Relaxed point defects in IrSiTe (Pbca)

Each is one defect in a periodic cell, named by the atoms that it adds and removes. Nearby atoms may have rearranged, and its site needn't be the most stable one. Unless it was free, the lattice is the bulk crystal's, which may come from another functional.

One Te vacancy (Ir32Si32Te31, charge -2), relaxed in r2SCAN:
95
Lattice="12.5858 0 0 6.2929 0 -11.6442 6.2929 12.5648 0" pbc="T T T"
Si 13.515 4.821 -10.969
Si 19.844 4.859 -10.852
Si 14.777 7.984 -10.852
Si 13.524 11.134 -10.856
Si 19.828 11.138 -10.857
Si 8.477 1.723 -10.832
Si 14.781 1.734 -10.841
Si 21.08 7.992 -10.843
Ir 6.36 0.766 -10.417
Ir 12.655 0.775 -10.405
Ir 9.375 3.896 -10.409
Ir 15.669 3.913 -10.414
Ir 18.96 7.046 -10.409
Ir 12.674 7.069 -10.363
Ir 15.655 10.188 -10.418
Ir 21.944 10.196 -10.406
Te 10.135 0.075 -9.593
Te 16.434 0.087 -9.613
Te 11.891 3.24 -9.617
Te 18.162 3.232 -9.622
Te 10.165 6.363 -9.613
Te 16.443 6.364 -9.607
Te 11.872 9.512 -9.61
Te 18.165 9.505 -9.622
Te 7 0.083 -7.866
Te 8.72 3.217 -7.86
Te 15.019 3.225 -7.869
Te 19.597 6.367 -7.865
Te 15.019 9.498 -7.861
Te 21.315 9.498 -7.859
Te 13.287 0.082 -7.847
Te 13.309 6.352 -7.844
Ir 15.799 0.756 -7.077
Ir 6.201 3.919 -7.11
Ir 12.513 3.897 -7.053
Ir 9.517 7.038 -7.069
Ir 15.811 7.046 -7.055
Ir 12.512 10.185 -7.065
Ir 18.801 10.187 -7.069
Ir 9.518 0.758 -7.044
Si 5.326 1.726 -6.642
Si 11.629 1.717 -6.609
Si 10.39 4.845 -6.618
Si 16.694 4.85 -6.615
Si 11.645 7.981 -6.622
Si 17.94 7.982 -6.617
Si 10.391 11.136 -6.627
Si 16.68 11.124 -6.615
Si 8.472 1.424 -5
Si 14.819 1.468 -5.014
Si 7.233 4.478 -4.98
Si 13.556 4.578 -5.025
Si 8.476 7.692 -5.033
Si 14.782 7.709 -5.018
Si 13.538 10.857 -5.025
Si 19.827 10.855 -5.031
Ir 6.351 2.288 -4.678
Ir 12.675 2.389 -4.577
Ir 9.369 5.515 -4.59
Ir 15.67 5.524 -4.58
Ir 12.654 8.665 -4.586
Ir 18.957 8.663 -4.591
Ir 9.366 11.806 -4.596
Ir 15.665 11.795 -4.584
Te 3.966 3.069 -3.764
Te 10.128 3.064 -3.76
Te 5.602 6.164 -3.787
Te 11.876 6.202 -3.79
Te 10.143 9.339 -3.8
Te 16.449 9.336 -3.777
Te 11.886 12.511 -3.824
Te 18.165 12.491 -3.804
Te 8.691 6.139 -2.051
Te 8.706 12.475 -2.064
Te 13.299 3.08 -2.042
Te 15.045 6.197 -2.023
Te 6.995 9.345 -2.033
Te 13.299 9.357 -2.037
Te 14.989 12.562 -2.042
Ir 6.181 5.614 -1.27
Ir 18.785 11.82 -1.256
Ir 3.227 2.367 -1.236
Ir 9.569 2.411 -1.193
Ir 12.529 5.542 -1.244
Ir 9.505 8.655 -1.249
Ir 15.803 8.685 -1.227
Ir 12.5 11.834 -1.246
Si 11.632 1.437 -0.803
Si 4.177 4.547 -0.802
Si 10.409 4.613 -0.788
Si 5.332 7.704 -0.767
Si 11.629 7.719 -0.802
Si 10.374 10.844 -0.817
Si 16.649 10.888 -0.811
Si 5.161 1.278 -0.69

One Te vacancy (Ir32Si32Te31, charge +1, atomic moments summing to 0.7 μB), relaxed in r2SCAN:
95
Lattice="12.5858 0 0 6.2929 0 -11.6442 6.2929 12.5648 0" pbc="T T T"
Si 13.535 4.839 -10.922
Si 19.849 4.863 -10.86
Si 13.53 11.128 -10.851
Si 8.478 1.719 -10.836
Si 14.797 1.714 -10.823
Si 14.776 7.982 -10.85
Si 21.073 7.99 -10.846
Si 19.832 11.134 -10.85
Ir 6.356 0.767 -10.4
Ir 12.666 0.773 -10.404
Ir 9.379 3.899 -10.418
Ir 15.675 3.899 -10.421
Ir 12.663 7.036 -10.39
Ir 18.953 7.042 -10.409
Ir 15.658 10.182 -10.415
Ir 21.95 10.189 -10.41
Te 10.143 0.069 -9.604
Te 16.44 0.072 -9.6
Te 11.892 3.235 -9.618
Te 18.182 3.237 -9.614
Te 10.158 6.358 -9.607
Te 16.442 6.361 -9.611
Te 11.874 9.496 -9.607
Te 18.166 9.5 -9.619
Te 7.013 0.066 -7.856
Te 8.737 3.217 -7.869
Te 15.021 3.221 -7.868
Te 13.302 6.353 -7.855
Te 19.595 6.367 -7.86
Te 15.022 9.493 -7.863
Te 21.32 9.496 -7.86
Te 13.298 0.076 -7.848
Ir 9.523 0.75 -7.065
Ir 15.807 0.765 -7.057
Ir 6.225 3.9 -7.076
Ir 12.515 3.895 -7.061
Ir 9.514 7.036 -7.062
Ir 15.807 7.039 -7.061
Ir 12.514 10.182 -7.062
Ir 18.814 10.179 -7.069
Si 5.342 1.722 -6.659
Si 11.632 1.712 -6.621
Si 10.397 4.847 -6.618
Si 16.688 4.849 -6.627
Si 11.638 7.983 -6.62
Si 17.927 7.988 -6.62
Si 10.391 11.129 -6.619
Si 16.69 11.115 -6.621
Si 8.48 1.401 -5.047
Si 14.791 1.455 -5.011
Si 7.235 4.557 -5.032
Si 13.542 4.58 -5.032
Si 8.482 7.712 -5.032
Si 14.778 7.716 -5.027
Si 13.552 10.848 -5.026
Si 19.836 10.854 -5.031
Ir 6.355 2.307 -4.652
Ir 12.652 2.386 -4.585
Ir 9.357 5.516 -4.588
Ir 15.663 5.523 -4.591
Ir 12.656 8.668 -4.583
Ir 18.953 8.667 -4.587
Ir 9.367 11.812 -4.585
Ir 15.672 11.799 -4.59
Te 3.899 3.073 -3.773
Te 10.092 3.059 -3.76
Te 5.578 6.188 -3.799
Te 11.87 6.207 -3.794
Te 10.149 9.344 -3.791
Te 16.444 9.344 -3.783
Te 11.885 12.488 -3.796
Te 18.169 12.485 -3.799
Te 8.707 12.48 -2.052
Te 13.291 3.083 -2.042
Te 8.702 6.163 -2.048
Te 15.021 6.214 -2.045
Te 6.995 9.342 -2.029
Te 13.299 9.357 -2.036
Te 15.006 12.552 -2.043
Ir 6.185 5.608 -1.271
Ir 3.239 2.388 -1.242
Ir 9.584 2.398 -1.177
Ir 12.52 5.544 -1.248
Ir 9.506 8.662 -1.245
Ir 15.795 8.677 -1.234
Ir 12.509 11.84 -1.249
Ir 18.789 11.821 -1.243
Si 11.647 1.434 -0.795
Si 4.122 4.603 -0.799
Si 10.407 4.614 -0.789
Si 5.32 7.718 -0.771
Si 11.628 7.725 -0.798
Si 10.38 10.848 -0.811
Si 16.659 10.875 -0.808
Si 5.161 1.278 -0.678

One Te vacancy (Ir32Si32Te31, charge -1, atomic moments summing to 0.7 μB), relaxed in r2SCAN:
95
Lattice="12.5858 0 0 6.2929 0 -11.6442 6.2929 12.5648 0" pbc="T T T"
Si 13.521 4.82 -10.967
Si 19.845 4.858 -10.854
Si 14.776 7.981 -10.852
Si 13.523 11.128 -10.853
Si 19.826 11.137 -10.855
Si 8.476 1.717 -10.833
Si 14.787 1.728 -10.835
Si 21.079 7.992 -10.846
Ir 6.358 0.761 -10.409
Ir 12.658 0.776 -10.405
Ir 9.378 3.894 -10.418
Ir 15.671 3.908 -10.414
Ir 18.959 7.044 -10.41
Ir 12.672 7.053 -10.375
Ir 15.654 10.185 -10.416
Ir 21.944 10.196 -10.409
Te 10.137 0.071 -9.597
Te 16.436 0.082 -9.606
Te 11.892 3.24 -9.619
Te 18.171 3.231 -9.617
Te 10.163 6.357 -9.615
Te 16.443 6.362 -9.608
Te 11.869 9.502 -9.611
Te 18.164 9.502 -9.622
Te 7.003 0.077 -7.858
Te 8.728 3.219 -7.866
Te 15.02 3.226 -7.868
Te 19.597 6.367 -7.863
Te 15.021 9.495 -7.861
Te 21.317 9.5 -7.861
Te 13.292 0.083 -7.848
Te 13.308 6.354 -7.85
Ir 9.518 0.757 -7.051
Ir 15.805 0.762 -7.066
Ir 6.211 3.909 -7.095
Ir 12.514 3.898 -7.056
Ir 9.516 7.04 -7.071
Ir 15.811 7.044 -7.056
Ir 12.514 10.184 -7.063
Ir 18.807 10.188 -7.069
Si 5.337 1.726 -6.632
Si 11.629 1.718 -6.614
Si 10.393 4.849 -6.62
Si 16.694 4.852 -6.62
Si 11.644 7.981 -6.62
Si 17.938 7.985 -6.618
Si 10.392 11.134 -6.624
Si 16.683 11.123 -6.617
Si 8.482 1.424 -5.014
Si 14.808 1.465 -5.013
Si 7.234 4.511 -4.991
Si 13.551 4.582 -5.028
Si 8.478 7.701 -5.035
Si 14.781 7.712 -5.022
Si 13.543 10.854 -5.025
Si 19.831 10.857 -5.032
Ir 6.361 2.307 -4.642
Ir 12.666 2.391 -4.581
Ir 9.366 5.519 -4.591
Ir 15.669 5.524 -4.583
Ir 12.656 8.667 -4.583
Ir 18.955 8.668 -4.591
Ir 9.367 11.81 -4.592
Ir 15.668 11.801 -4.586
Te 3.935 3.073 -3.761
Te 10.116 3.067 -3.761
Te 5.597 6.179 -3.797
Te 11.874 6.205 -3.79
Te 10.142 9.34 -3.798
Te 16.447 9.342 -3.78
Te 11.882 12.496 -3.81
Te 18.168 12.492 -3.803
Te 8.697 6.145 -2.053
Te 8.703 12.475 -2.061
Te 13.29 3.079 -2.041
Te 15.036 6.201 -2.03
Te 6.995 9.341 -2.032
Te 13.3 9.356 -2.035
Te 14.989 12.558 -2.043
Ir 6.186 5.602 -1.279
Ir 18.785 11.82 -1.25
Ir 3.226 2.374 -1.239
Ir 9.571 2.404 -1.189
Ir 12.525 5.54 -1.244
Ir 9.505 8.654 -1.248
Ir 15.803 8.681 -1.231
Ir 12.499 11.836 -1.25
Si 11.633 1.434 -0.796
Si 4.164 4.56 -0.808
Si 10.406 4.611 -0.787
Si 5.332 7.701 -0.774
Si 11.628 7.719 -0.801
Si 10.372 10.843 -0.814
Si 16.652 10.882 -0.811
Si 5.157 1.277 -0.686

One interstitial Ir atom (Ir33Si32Te32, charge +1), loosely relaxed in r2SCAN:
97
Lattice="12.5858 0 0 6.2929 0 -11.6442 6.2929 12.5648 0" pbc="T T T"
Ir 19.375 3.041 -11.584
Si 13.53 4.857 -10.865
Si 20.052 5.122 -10.866
Si 14.777 7.982 -10.854
Si 13.54 11.102 -10.857
Si 8.558 1.647 -10.817
Si 14.75 1.686 -10.848
Si 21.083 8.01 -10.841
Si 19.826 11.113 -10.848
Ir 12.649 0.734 -10.4
Ir 9.432 3.923 -10.404
Ir 15.615 3.878 -10.4
Ir 12.658 7.04 -10.409
Ir 18.945 7.063 -10.397
Ir 15.659 10.167 -10.408
Ir 21.953 10.176 -10.401
Ir 6.348 0.662 -10.323
Te 10.167 0.036 -9.577
Te 16.411 0.046 -9.6
Te 11.887 3.209 -9.616
Te 16.438 6.346 -9.617
Te 10.173 6.379 -9.589
Te 11.87 9.491 -9.605
Te 18.16 9.504 -9.596
Te 17.989 3.072 -9.457
Te 13.297 0.058 -7.857
Te 8.72 3.195 -7.856
Te 13.292 6.355 -7.863
Te 15.015 9.488 -7.859
Te 7.003 0.047 -7.816
Te 14.99 3.202 -7.84
Te 19.585 6.349 -7.842
Te 21.31 9.489 -7.85
Ir 9.506 0.739 -7.058
Ir 15.802 0.738 -7.058
Ir 6.222 3.894 -7.059
Ir 12.495 3.894 -7.073
Ir 9.504 7.03 -7.056
Ir 15.802 7.037 -7.07
Ir 12.509 10.162 -7.053
Ir 18.804 10.173 -7.055
Si 11.621 1.684 -6.656
Si 5.337 1.678 -6.596
Si 10.372 4.834 -6.624
Si 16.682 4.845 -6.628
Si 11.626 7.978 -6.615
Si 17.915 7.99 -6.613
Si 10.389 11.112 -6.607
Si 16.681 11.113 -6.61
Si 13.539 4.602 -5.086
Si 8.488 1.432 -5.021
Si 14.775 1.426 -5.038
Si 7.249 4.573 -5.02
Si 8.484 7.716 -5.018
Si 14.778 7.725 -5.035
Si 13.536 10.851 -5.021
Si 19.827 10.862 -5.017
Ir 6.364 2.38 -4.589
Ir 12.629 2.361 -4.638
Ir 9.366 5.521 -4.582
Ir 15.666 5.534 -4.608
Ir 12.652 8.662 -4.58
Ir 18.946 8.669 -4.583
Ir 9.364 11.809 -4.578
Ir 15.657 11.802 -4.582
Te 3.893 3.076 -3.805
Te 10.146 3.056 -3.784
Te 5.588 6.217 -3.796
Te 11.866 6.216 -3.804
Te 10.144 9.349 -3.783
Te 16.442 9.351 -3.784
Te 11.872 12.482 -3.786
Te 18.159 12.495 -3.782
Te 13.517 3.306 -2.386
Te 15.044 6.238 -2.06
Te 6.988 3.074 -2.044
Te 8.734 6.206 -2.034
Te 13.295 9.343 -2.038
Te 7.002 9.366 -2.037
Te 8.72 12.504 -2.025
Te 15 12.474 -2.046
Ir 6.23 5.544 -1.251
Ir 12.476 5.537 -1.274
Ir 3.283 2.368 -1.213
Ir 9.453 2.361 -1.244
Ir 9.501 8.669 -1.24
Ir 15.809 8.674 -1.234
Ir 12.507 11.795 -1.239
Ir 18.783 11.84 -1.235
Si 5.36 1.417 -0.799
Si 10.392 4.53 -0.792
Si 4.132 4.586 -0.818
Si 5.347 7.732 -0.8
Si 11.615 7.725 -0.8
Si 10.379 10.859 -0.801
Si 16.676 10.868 -0.797
Si 11.524 1.423 -0.722

One interstitial Ir atom (Ir33Si32Te32, charge +3), loosely relaxed in r2SCAN:
97
Lattice="12.5858 0 0 6.2929 0 -11.6442 6.2929 12.5648 0" pbc="T T T"
Si 13.64 4.878 -10.955
Si 8.448 1.681 -10.844
Si 14.785 1.721 -10.837
Si 19.829 4.852 -10.841
Si 14.774 7.971 -10.845
Si 21.072 7.987 -10.841
Si 13.515 11.102 -10.842
Si 19.829 11.113 -10.835
Ir 6.35 0.743 -10.395
Ir 12.634 0.767 -10.363
Ir 9.389 3.87 -10.424
Ir 15.693 3.907 -10.408
Ir 12.664 7.004 -10.408
Ir 18.954 7.035 -10.406
Ir 15.645 10.161 -10.404
Ir 21.948 10.176 -10.396
Te 10.091 0.028 -9.588
Te 16.433 0.065 -9.603
Te 18.18 3.207 -9.606
Te 10.157 6.343 -9.602
Te 16.453 6.36 -9.601
Te 11.861 9.475 -9.602
Te 18.156 9.488 -9.605
Te 11.74 3.016 -9.271
Te 15.036 3.211 -7.857
Te 13.294 6.355 -7.861
Te 19.585 6.359 -7.858
Te 15.007 9.484 -7.854
Te 21.306 9.492 -7.854
Te 13.295 0.046 -7.838
Te 6.985 0.06 -7.844
Te 8.714 3.214 -7.823
Ir 15.799 0.752 -7.06
Ir 6.217 3.891 -7.059
Ir 9.503 7.035 -7.059
Ir 15.799 7.033 -7.06
Ir 12.508 10.172 -7.059
Ir 18.798 10.18 -7.064
Ir 9.488 0.744 -7.043
Ir 12.524 3.915 -7.019
Si 5.334 1.699 -6.618
Si 10.392 4.869 -6.59
Si 16.685 4.851 -6.619
Si 11.62 7.987 -6.618
Si 17.914 7.991 -6.621
Si 10.384 11.12 -6.619
Si 16.668 11.11 -6.606
Si 11.614 1.645 -6.549
Si 8.471 1.429 -5.013
Si 14.774 1.433 -5.027
Si 7.23 4.602 -5.041
Si 13.537 4.596 -4.994
Si 8.474 7.733 -5.032
Si 14.772 7.736 -5.037
Si 13.54 10.85 -5.03
Si 19.826 10.863 -5.026
Ir 6.35 2.386 -4.567
Ir 12.657 2.386 -4.579
Ir 9.35 5.538 -4.578
Ir 15.652 5.534 -4.588
Ir 12.648 8.669 -4.584
Ir 18.94 8.682 -4.589
Ir 9.363 11.814 -4.583
Ir 15.648 11.811 -4.576
Te 3.834 3.08 -3.809
Te 10.158 3.076 -3.799
Te 5.566 6.235 -3.827
Te 11.856 6.223 -3.788
Te 10.142 9.354 -3.792
Te 16.436 9.361 -3.785
Te 11.87 12.492 -3.797
Te 18.157 12.486 -3.777
Te 7.156 3.207 -2.142
Te 14.962 6.287 -2.092
Te 8.694 12.465 -2.053
Te 13.267 3.06 -2.033
Te 8.747 6.238 -2.041
Te 13.288 9.341 -2.042
Te 6.997 9.356 -2.04
Te 15.014 12.493 -2.026
Ir 3.164 2.406 -1.263
Ir 6.223 5.615 -1.313
Ir 9.53 2.395 -1.237
Ir 12.52 5.531 -1.244
Ir 9.496 8.664 -1.24
Ir 15.793 8.686 -1.234
Ir 12.508 11.777 -1.234
Ir 18.797 11.807 -1.231
Si 3.957 4.701 -0.889
Si 5.064 1.11 -0.777
Si 11.618 1.414 -0.777
Si 10.41 4.586 -0.795
Si 11.624 7.721 -0.792
Si 5.328 7.755 -0.787
Si 10.371 10.82 -0.8
Si 16.677 10.864 -0.784
Ir 5.606 3.235 -0.073

One interstitial Ir atom (Ir33Si32Te32, charge -1), loosely relaxed in r2SCAN:
97
Lattice="12.5858 0 0 6.2929 0 -11.6442 6.2929 12.5648 0" pbc="T T T"
Ir 19.365 3.032 -11.622
Si 13.507 4.843 -10.853
Si 20.023 5.125 -10.893
Si 14.778 7.983 -10.853
Si 13.54 11.104 -10.856
Si 8.565 1.684 -10.842
Si 14.757 1.689 -10.845
Si 21.088 8.006 -10.842
Si 19.827 11.116 -10.849
Ir 12.669 0.728 -10.393
Ir 15.603 3.879 -10.396
Ir 9.399 3.978 -10.402
Ir 12.657 7.043 -10.405
Ir 18.948 7.085 -10.387
Ir 15.656 10.175 -10.409
Ir 21.951 10.182 -10.4
Ir 6.354 0.658 -10.325
Te 10.172 0.054 -9.578
Te 16.426 0.052 -9.596
Te 11.845 3.195 -9.6
Te 10.171 6.387 -9.578
Te 16.442 6.353 -9.617
Te 11.869 9.491 -9.603
Te 18.157 9.515 -9.591
Te 18.001 3.101 -9.474
Te 13.301 0.065 -7.855
Te 8.691 3.186 -7.858
Te 14.979 3.204 -7.851
Te 13.294 6.357 -7.865
Te 15.017 9.495 -7.861
Te 7.009 0.05 -7.82
Te 19.584 6.349 -7.841
Te 21.306 9.492 -7.846
Ir 9.518 0.734 -7.052
Ir 15.809 0.741 -7.059
Ir 12.483 3.896 -7.075
Ir 9.505 7.032 -7.05
Ir 15.8 7.044 -7.075
Ir 12.509 10.165 -7.052
Ir 6.212 3.904 -7.046
Ir 18.802 10.174 -7.05
Si 5.343 1.685 -6.595
Si 11.626 1.692 -6.648
Si 10.355 4.824 -6.625
Si 16.671 4.846 -6.634
Si 11.629 7.976 -6.616
Si 17.918 7.987 -6.614
Si 10.388 11.114 -6.607
Si 16.682 11.115 -6.609
Si 13.538 4.581 -5.083
Si 8.511 1.438 -5.019
Si 14.794 1.425 -5.034
Si 7.249 4.564 -5.015
Si 8.482 7.711 -5.014
Si 14.776 7.716 -5.037
Si 13.531 10.853 -5.018
Si 19.817 10.862 -5.011
Ir 6.386 2.369 -4.587
Ir 12.656 2.356 -4.633
Ir 9.362 5.519 -4.578
Ir 15.655 5.529 -4.618
Ir 12.652 8.658 -4.584
Ir 18.945 8.662 -4.58
Ir 9.359 11.799 -4.578
Ir 15.656 11.793 -4.578
Te 3.925 3.068 -3.804
Te 10.175 3.063 -3.767
Te 5.577 6.21 -3.786
Te 11.865 6.204 -3.801
Te 10.144 9.342 -3.781
Te 16.438 9.342 -3.783
Te 11.864 12.479 -3.783
Te 18.154 12.487 -3.777
Te 13.602 3.32 -2.403
Te 7.012 3.072 -2.057
Te 15.023 6.235 -2.074
Te 8.723 6.205 -2.032
Te 13.294 9.335 -2.04
Te 7 9.357 -2.036
Te 8.699 12.508 -2.041
Te 15 12.469 -2.045
Ir 3.322 2.354 -1.252
Ir 12.437 5.564 -1.275
Ir 9.463 2.349 -1.239
Ir 6.218 5.535 -1.246
Ir 9.501 8.673 -1.237
Ir 15.813 8.669 -1.234
Ir 12.512 11.788 -1.243
Ir 18.776 11.825 -1.231
Si 5.386 1.421 -0.795
Si 10.385 4.526 -0.789
Si 4.125 4.561 -0.807
Si 5.343 7.72 -0.799
Si 11.613 7.732 -0.791
Si 10.371 10.874 -0.808
Si 16.669 10.864 -0.794
Si 11.527 1.408 -0.717

One interstitial Ir atom (Ir33Si32Te32, charge -3), loosely relaxed in r2SCAN:
97
Lattice="12.5858 0 0 6.2929 0 -11.6442 6.2929 12.5648 0" pbc="T T T"
Si 8.287 2.062 -11.096
Si 19.88 11.083 -10.906
Si 13.59 11.19 -10.862
Si 14.788 1.691 -10.833
Ir 10.542 1.948 -10.803
Si 13.554 4.888 -10.845
Si 19.778 4.893 -10.813
Si 14.781 7.985 -10.849
Si 21.052 8.004 -10.841
Ir 6.377 0.825 -10.453
Ir 15.649 3.902 -10.401
Ir 12.658 7.082 -10.397
Ir 18.915 7.071 -10.4
Ir 15.669 10.161 -10.418
Ir 21.979 10.163 -10.425
Ir 12.845 0.585 -10.33
Ir 9.263 4.179 -10.217
Te 16.493 0.069 -9.623
Te 18.136 3.235 -9.568
Te 16.439 6.365 -9.595
Te 10.135 6.495 -9.554
Te 11.914 9.544 -9.62
Te 18.192 9.492 -9.606
Te 11.858 3.483 -9.456
Te 16.585 12.461 -9.432
Te 7.053 0.086 -7.892
Te 13.332 0.078 -7.855
Te 15.035 9.488 -7.856
Te 21.32 9.509 -7.86
Te 8.699 3.218 -7.759
Te 15.006 3.213 -7.843
Te 13.299 6.381 -7.825
Te 19.587 6.358 -7.84
Ir 15.822 0.738 -7.092
Ir 12.532 10.18 -7.076
Ir 9.53 0.735 -6.997
Ir 6.207 3.913 -7.027
Ir 12.506 3.92 -6.991
Ir 15.801 7.045 -7.048
Ir 9.517 7.055 -7.027
Ir 18.817 10.163 -7.044
Si 5.364 1.687 -6.647
Si 11.647 1.705 -6.608
Si 10.36 4.848 -6.571
Si 16.671 4.853 -6.611
Si 11.635 8.001 -6.612
Si 17.936 7.975 -6.607
Si 10.409 11.126 -6.648
Si 16.705 11.116 -6.605
Si 14.78 1.417 -5.071
Si 8.498 1.438 -5.009
Si 7.235 4.585 -5.001
Si 13.531 4.592 -4.98
Si 8.477 7.721 -5.001
Si 14.778 7.725 -5.01
Si 19.822 10.846 -5.024
Si 13.543 10.855 -5.036
Ir 6.38 2.375 -4.61
Ir 12.663 2.374 -4.583
Ir 15.641 5.555 -4.582
Ir 12.66 8.667 -4.587
Ir 18.943 8.657 -4.562
Ir 9.353 11.785 -4.623
Ir 15.667 11.792 -4.571
Ir 9.356 5.542 -4.545
Te 3.862 3.07 -3.949
Te 10.152 3.07 -3.771
Te 5.554 6.195 -3.752
Te 11.865 6.211 -3.767
Te 10.148 9.337 -3.793
Te 16.44 9.339 -3.776
Te 11.866 12.475 -3.842
Te 18.169 12.483 -3.789
Te 6.985 3.045 -2.052
Te 13.3 3.066 -2.083
Te 13.305 9.283 -2.052
Te 8.712 12.414 -2.103
Te 15.041 6.141 -1.999
Te 8.694 6.189 -2.014
Te 6.99 9.319 -2.016
Te 15.016 12.468 -2.04
Ir 3.183 2.328 -1.602
Ir 12.537 11.728 -1.321
Ir 18.805 11.789 -1.25
Ir 9.504 2.378 -1.236
Ir 6.181 5.47 -1.201
Ir 12.49 5.518 -1.233
Ir 9.504 8.644 -1.245
Ir 15.803 8.635 -1.239
Si 5.364 1.315 -0.985
Si 11.627 1.43 -0.829
Si 10.38 4.569 -0.791
Si 5.318 7.675 -0.782
Si 11.625 7.707 -0.798
Si 10.397 10.839 -0.815
Si 16.685 10.843 -0.805
Si 4.053 4.362 -0.689

One interstitial Ir atom (Ir33Si32Te32, charge +2, atomic moments summing to 0.8 μB), loosely relaxed in r2SCAN:
97
Lattice="12.5858 0 0 6.2929 0 -11.6442 6.2929 12.5648 0" pbc="T T T"
Si 13.623 4.852 -10.94
Si 8.448 1.689 -10.833
Si 14.779 1.729 -10.843
Si 19.816 4.856 -10.843
Si 14.773 7.971 -10.846
Si 21.072 7.985 -10.842
Si 13.517 11.106 -10.842
Si 19.833 11.113 -10.839
Ir 6.35 0.739 -10.391
Ir 12.662 0.748 -10.37
Ir 9.348 3.898 -10.44
Ir 15.695 3.908 -10.405
Ir 12.664 7.001 -10.408
Ir 18.948 7.04 -10.407
Ir 15.644 10.164 -10.407
Ir 21.949 10.174 -10.399
Te 10.106 0.031 -9.584
Te 16.432 0.067 -9.606
Te 18.176 3.206 -9.602
Te 10.15 6.343 -9.611
Te 16.449 6.362 -9.601
Te 11.862 9.475 -9.603
Te 18.156 9.491 -9.607
Te 11.699 2.988 -9.257
Te 15.026 3.22 -7.856
Te 13.293 6.35 -7.861
Te 19.583 6.359 -7.858
Te 15.008 9.488 -7.856
Te 21.308 9.492 -7.856
Te 6.986 0.061 -7.844
Te 13.293 0.055 -7.836
Te 8.702 3.208 -7.839
Ir 15.797 0.756 -7.061
Ir 6.216 3.892 -7.056
Ir 9.503 7.034 -7.062
Ir 15.797 7.036 -7.061
Ir 12.507 10.173 -7.059
Ir 18.799 10.18 -7.064
Ir 9.492 0.746 -7.039
Ir 12.527 3.917 -7.004
Si 5.331 1.702 -6.617
Si 11.616 1.663 -6.551
Si 16.681 4.849 -6.62
Si 10.387 4.861 -6.596
Si 11.624 7.983 -6.622
Si 17.915 7.991 -6.623
Si 10.384 11.124 -6.622
Si 16.671 11.113 -6.607
Si 8.475 1.432 -5.015
Si 14.78 1.439 -5.023
Si 7.234 4.602 -5.044
Si 13.538 4.595 -4.986
Si 8.475 7.732 -5.034
Si 14.77 7.734 -5.037
Si 13.538 10.852 -5.029
Si 19.826 10.865 -5.028
Ir 6.352 2.386 -4.569
Ir 12.661 2.385 -4.571
Ir 9.353 5.539 -4.58
Ir 15.654 5.538 -4.587
Ir 12.646 8.67 -4.586
Ir 18.941 8.682 -4.591
Ir 9.362 11.814 -4.585
Ir 15.649 11.809 -4.575
Te 3.843 3.081 -3.797
Te 10.163 3.076 -3.798
Te 5.57 6.234 -3.829
Te 11.857 6.222 -3.787
Te 10.14 9.355 -3.793
Te 16.435 9.359 -3.785
Te 11.868 12.492 -3.799
Te 18.159 12.486 -3.778
Te 7.165 3.213 -2.155
Te 14.971 6.271 -2.084
Te 8.692 12.466 -2.055
Te 13.267 3.062 -2.027
Te 8.745 6.235 -2.04
Te 13.288 9.341 -2.045
Te 6.995 9.353 -2.04
Te 15.013 12.493 -2.027
Ir 3.148 2.381 -1.253
Ir 6.223 5.62 -1.318
Ir 9.537 2.396 -1.239
Ir 12.514 5.536 -1.243
Ir 9.496 8.666 -1.241
Ir 15.791 8.682 -1.236
Ir 12.505 11.779 -1.24
Ir 18.796 11.804 -1.232
Si 3.977 4.676 -0.872
Si 5.075 1.125 -0.766
Si 11.623 1.416 -0.775
Si 10.407 4.588 -0.795
Si 5.325 7.749 -0.786
Si 11.624 7.724 -0.795
Si 10.368 10.826 -0.802
Si 16.676 10.863 -0.786
Ir 5.667 3.24 -0.073
